Relaxed structures from a DFT study of interstitial F in amorphous InGaZnO4

They can include metastable forms and reference structures, such as a clean host or a free molecule. Learned potentials proposed many of the starting structures, and made any amorphous part.

A periodic cell (FGa24In24O96Zn24, charge -1), relaxed in r2SCAN:
169
Lattice="12.9229 0 0 0 12.9229 0 0 0 12.9229" pbc="T T T"
O 8.514 8.368 0.04
O 5.809 0.691 0.146
Ga 11.186 1.948 0.083
O 9.66 2.936 0.142
Ga 6.987 5.043 0.225
Ga 12.761 10.763 0.284
O 8.814 5.526 0.609
In 3.796 0.447 0.722
O 1.576 4.008 0.672
O 11.28 9.838 0.738
O 10.877 0.168 0.928
Ga 9.677 7.126 0.924
O 6.447 10.438 1.038
Ga 3.361 4.166 1.213
O 4.701 8.161 1.336
In 6.801 8.39 1.278
O 3.415 11.098 1.316
O 8.09 12.84 1.45
Ga 0.131 0.696 1.67
O 12.07 2.353 1.706
O 6.9 3.837 1.703
O 0.371 11.766 1.656
Ga 1.78 6.933 1.844
O 2.043 0.881 1.945
Zn 6.62 1.06 1.9
In 9.162 3.919 1.951
In 12.805 4.366 1.96
Ga 5.137 11.034 2.122
O 3.236 5.846 2.191
Ga 9.66 12.832 2.334
O 10.372 7.663 2.501
O 5 12.817 2.529
Zn 10.902 9.555 2.635
Zn 2.108 11.781 2.585
O 2.198 8.537 2.674
O 3.647 3.284 2.822
O 0.382 6.266 2.82
O 7.216 7.086 2.765
O 10.936 4.497 2.951
Ga 4.013 8.42 2.991
O 10.272 11.398 3.323
O 9.591 1.451 3.406
O 12.727 0.713 3.587
Ga 6.723 3.682 3.598
O 4.783 9.999 3.571
O 6.532 1.82 3.717
In 2.095 2.156 3.755
Zn 3.845 5.016 3.844
Zn 10.97 6.308 3.807
In 11.442 2.379 3.884
O 0.485 3.438 3.88
O 8.466 4.228 3.919
O 12.22 9.728 4.144
Zn 1.239 9.334 4.19
Ga 6.339 6.687 4.278
O 1.623 11.249 4.309
Zn 5.085 0.596 4.38
O 5.697 4.942 4.386
O 4.601 7.426 4.407
O 7.832 9.739 4.464
In 12.411 11.875 4.576
O 3.265 0.952 4.849
Zn 8.182 1.277 4.8
Zn 0.948 6.301 4.757
Zn 9.182 11.121 4.951
Zn 6.017 10.197 5.052
O 10.188 7.413 5.31
O 2.741 5.49 5.387
O 12.225 5.666 5.496
Ga 8.58 8.393 5.519
Zn 9.275 3.937 5.649
O 1.575 7.991 5.561
Zn 11.334 9.058 5.716
O 5.1 12.016 5.661
O 7.15 7.255 5.837
O 11.055 2.946 5.883
Zn 12.884 3.894 5.944
Zn 3.401 7.361 5.899
O 8.132 12.545 5.869
O 7.824 2.708 6.044
In 2.759 12.198 5.964
O 10.961 12.097 6.078
O 1.755 2.991 6.333
O 0.723 12.812 6.424
O 9.57 9.694 6.512
Ga 2.901 4.346 6.819
Zn 10.907 6.235 6.804
O 2.603 10.37 6.888
O 6.029 9.808 6.997
Zn 6.508 12.01 6.974
Zn 1.257 9.062 7.212
O 4.55 3.69 7.317
O 12.367 9.675 7.273
O 9.669 4.812 7.44
In 9.443 12.44 7.573
O 4.137 7.732 7.679
Zn 4.23 9.945 7.664
In 12.372 11.748 7.742
In 1.035 1.592 7.757
Ga 7.689 2.216 7.758
In 6.409 7.912 7.808
O 2.959 0.569 7.89
O 6.293 1.007 7.98
F 8.608 7.739 7.964
O 12.804 3.563 8.076
In 10.864 2.849 8.2
O 9.301 1.481 8.265
O 2.336 5.365 8.28
O 11.34 7.272 8.335
In 4.445 1.914 8.374
In 10.361 9.163 8.482
O 12.079 0.934 8.558
Zn 5.721 4.503 8.693
O 6.728 6.08 8.699
O 7.631 11.818 8.675
Ga 8.439 5.278 8.759
Ga 2.968 7 8.915
O 10.56 11.271 8.882
O 7.538 3.596 8.965
O 1.454 8.072 8.971
Zn 0.8 4.657 9.278
O 4.158 10.864 9.367
Ga 12.682 7.533 9.536
O 0.873 11.738 9.472
In 2.902 12.52 9.844
Ga 6.504 12.907 9.783
O 6.286 8.662 9.903
O 4.776 0.743 10.138
O 1.559 1.476 10.105
O 4.657 3.489 10.052
O 10.392 3.67 10.16
O 9.095 9.025 10.229
Zn 8.227 10.74 10.186
O 11.924 9.012 10.336
O 8.936 5.981 10.392
In 12.614 0.432 10.531
O 12.805 5.959 10.492
O 3.77 6.506 10.495
Zn 0.42 10.246 10.526
Ga 5.248 10.03 10.573
O 7.415 1.193 10.82
O 1.859 4.319 10.977
Ga 3.693 4.719 10.972
In 7.689 7.527 10.996
O 6.453 11.384 11.038
In 8.781 2.693 11.056
O 10.596 1.078 11.323
In 10.746 5.388 11.362
In 5.627 2.212 11.633
O 12.006 11.609 11.68
O 7.043 3.765 11.83
O 4.075 9.294 11.806
In 10.357 9.208 11.903
O 2.923 12.278 11.942
In 1.733 2.436 12.005
O 9.059 11.184 11.96
Ga 0.841 5.461 12.183
Ga 10.356 12.371 12.191
O 1.209 9.915 12.305
O 10.838 7.193 12.395
O 0.088 1.299 12.536
O 6.364 6.736 12.523
In 4.12 7.201 12.524
Ga 2.918 10.52 12.549
O 4.277 5.001 12.71
O 3.667 2.399 12.756
O 12.179 4.709 12.79
O 1.83 6.858 12.901
Zn 7.246 11.887 12.865

A periodic cell (FGa24In24O96Zn24, charge -1), relaxed in HSE06:
169
Lattice="12.9229 0 0 0 12.9229 0 0 0 12.9229" pbc="T T T"
O 8.508 8.366 0.035
O 5.79 0.712 0.143
Ga 11.188 1.938 0.1
O 9.662 2.92 0.175
Ga 7.009 5.046 0.22
Ga 12.778 10.751 0.264
O 8.833 5.53 0.604
In 3.792 0.45 0.708
O 1.562 4.016 0.677
O 11.296 9.831 0.71
O 10.888 0.158 0.936
Ga 9.684 7.136 0.913
O 6.449 10.424 1.054
Ga 3.342 4.191 1.214
O 4.707 8.141 1.324
In 6.799 8.381 1.272
O 3.418 11.098 1.307
O 8.1 12.844 1.43
O 0.393 11.763 1.619
Ga 0.125 0.681 1.672
O 12.078 2.345 1.712
O 6.928 3.863 1.703
Ga 1.773 6.929 1.843
O 2.042 0.878 1.942
Zn 6.62 1.041 1.892
In 9.173 3.944 1.954
In 12.802 4.356 1.967
Ga 5.129 11.026 2.119
O 3.231 5.855 2.198
Ga 9.66 12.82 2.332
O 10.388 7.666 2.483
O 4.995 12.807 2.516
Zn 10.905 9.569 2.619
Zn 2.107 11.782 2.578
O 2.201 8.527 2.671
O 3.634 3.299 2.811
O 0.391 6.246 2.823
O 7.211 7.097 2.761
O 10.944 4.496 2.948
Ga 4.015 8.4 2.975
O 10.21 11.363 3.303
O 9.605 1.419 3.418
O 12.69 0.675 3.571
Ga 6.739 3.679 3.589
O 4.776 9.981 3.555
O 6.529 1.82 3.705
In 2.11 2.156 3.722
Zn 3.857 5.022 3.847
Zn 10.972 6.316 3.805
In 11.444 2.355 3.881
O 0.485 3.398 3.876
O 8.483 4.196 3.918
O 12.226 9.762 4.14
Zn 1.244 9.343 4.181
Ga 6.346 6.69 4.275
O 1.636 11.262 4.313
Zn 5.068 0.593 4.367
O 5.715 4.942 4.365
O 4.601 7.415 4.397
O 7.795 9.706 4.497
In 12.447 11.883 4.629
O 3.249 0.962 4.847
Zn 8.181 1.277 4.793
Zn 0.949 6.299 4.769
Zn 9.13 11.099 4.917
Zn 5.981 10.176 5.062
O 10.189 7.422 5.317
O 2.746 5.478 5.397
O 12.231 5.66 5.509
O 1.578 7.998 5.556
Ga 8.577 8.39 5.56
Zn 9.281 3.91 5.663
Zn 11.339 9.083 5.709
O 5.091 12.021 5.66
O 7.139 7.249 5.84
O 11.059 2.928 5.871
Zn 3.4 7.353 5.893
O 8.135 12.536 5.861
O 7.822 2.695 6.048
Zn 12.866 3.875 5.951
In 2.762 12.212 5.97
O 10.995 12.127 6.099
O 1.732 2.999 6.381
O 0.737 12.814 6.448
O 9.592 9.722 6.488
Ga 2.888 4.343 6.835
Zn 10.902 6.238 6.807
O 2.608 10.387 6.885
O 6.004 9.797 7.009
Zn 6.508 12.019 6.967
Zn 1.261 9.075 7.205
O 4.53 3.683 7.337
O 12.377 9.704 7.272
O 9.675 4.804 7.455
In 9.447 12.433 7.543
O 4.12 7.726 7.684
Zn 4.214 9.95 7.691
In 1.036 1.589 7.779
Ga 7.692 2.204 7.759
In 6.389 7.907 7.808
In 12.373 11.763 7.763
O 2.962 0.586 7.911
F 8.583 7.831 7.915
O 6.29 1.008 7.982
O 12.776 3.551 8.105
O 9.312 1.472 8.232
In 10.857 2.838 8.227
O 2.325 5.367 8.289
O 11.333 7.308 8.32
In 4.454 1.914 8.384
In 10.363 9.186 8.468
O 12.095 0.932 8.588
Zn 5.721 4.504 8.688
O 6.745 6.077 8.67
O 7.637 11.835 8.67
Ga 8.437 5.242 8.775
O 7.521 3.586 8.949
Ga 2.952 7.001 8.919
O 10.544 11.275 8.867
O 1.44 8.069 8.966
Zn 0.788 4.662 9.279
O 4.155 10.866 9.393
Ga 12.666 7.543 9.532
O 0.885 11.749 9.477
Ga 6.515 12.911 9.787
O 6.285 8.647 9.909
In 2.91 12.53 9.852
O 4.787 0.747 10.135
O 1.564 1.477 10.125
O 4.655 3.499 10.065
O 10.345 3.672 10.175
O 9.104 9.031 10.222
Zn 8.26 10.762 10.175
O 11.927 9.024 10.335
O 8.936 5.997 10.381
In 12.636 0.438 10.549
O 12.785 5.968 10.486
O 3.749 6.506 10.498
Zn 0.437 10.244 10.516
Ga 5.265 10.029 10.576
O 7.413 1.208 10.815
O 1.841 4.324 10.986
Ga 3.675 4.719 10.976
In 7.7 7.537 10.994
O 6.473 11.379 11.033
In 8.783 2.677 11.115
O 10.605 1.08 11.344
In 10.74 5.392 11.357
In 5.622 2.215 11.628
O 12.028 11.624 11.676
O 7.047 3.752 11.844
O 4.095 9.294 11.812
In 10.362 9.203 11.888
O 2.945 12.274 11.938
In 1.726 2.449 12.012
O 9.088 11.184 11.954
Ga 0.825 5.47 12.185
Ga 10.382 12.367 12.197
O 1.229 9.917 12.288
O 10.822 7.197 12.373
O 0.09 1.314 12.538
O 6.375 6.726 12.51
In 4.128 7.199 12.513
Ga 2.934 10.519 12.541
O 3.65 2.397 12.746
O 4.252 5.012 12.709
O 12.167 4.727 12.792
O 1.82 6.854 12.906
Zn 7.269 11.851 12.871
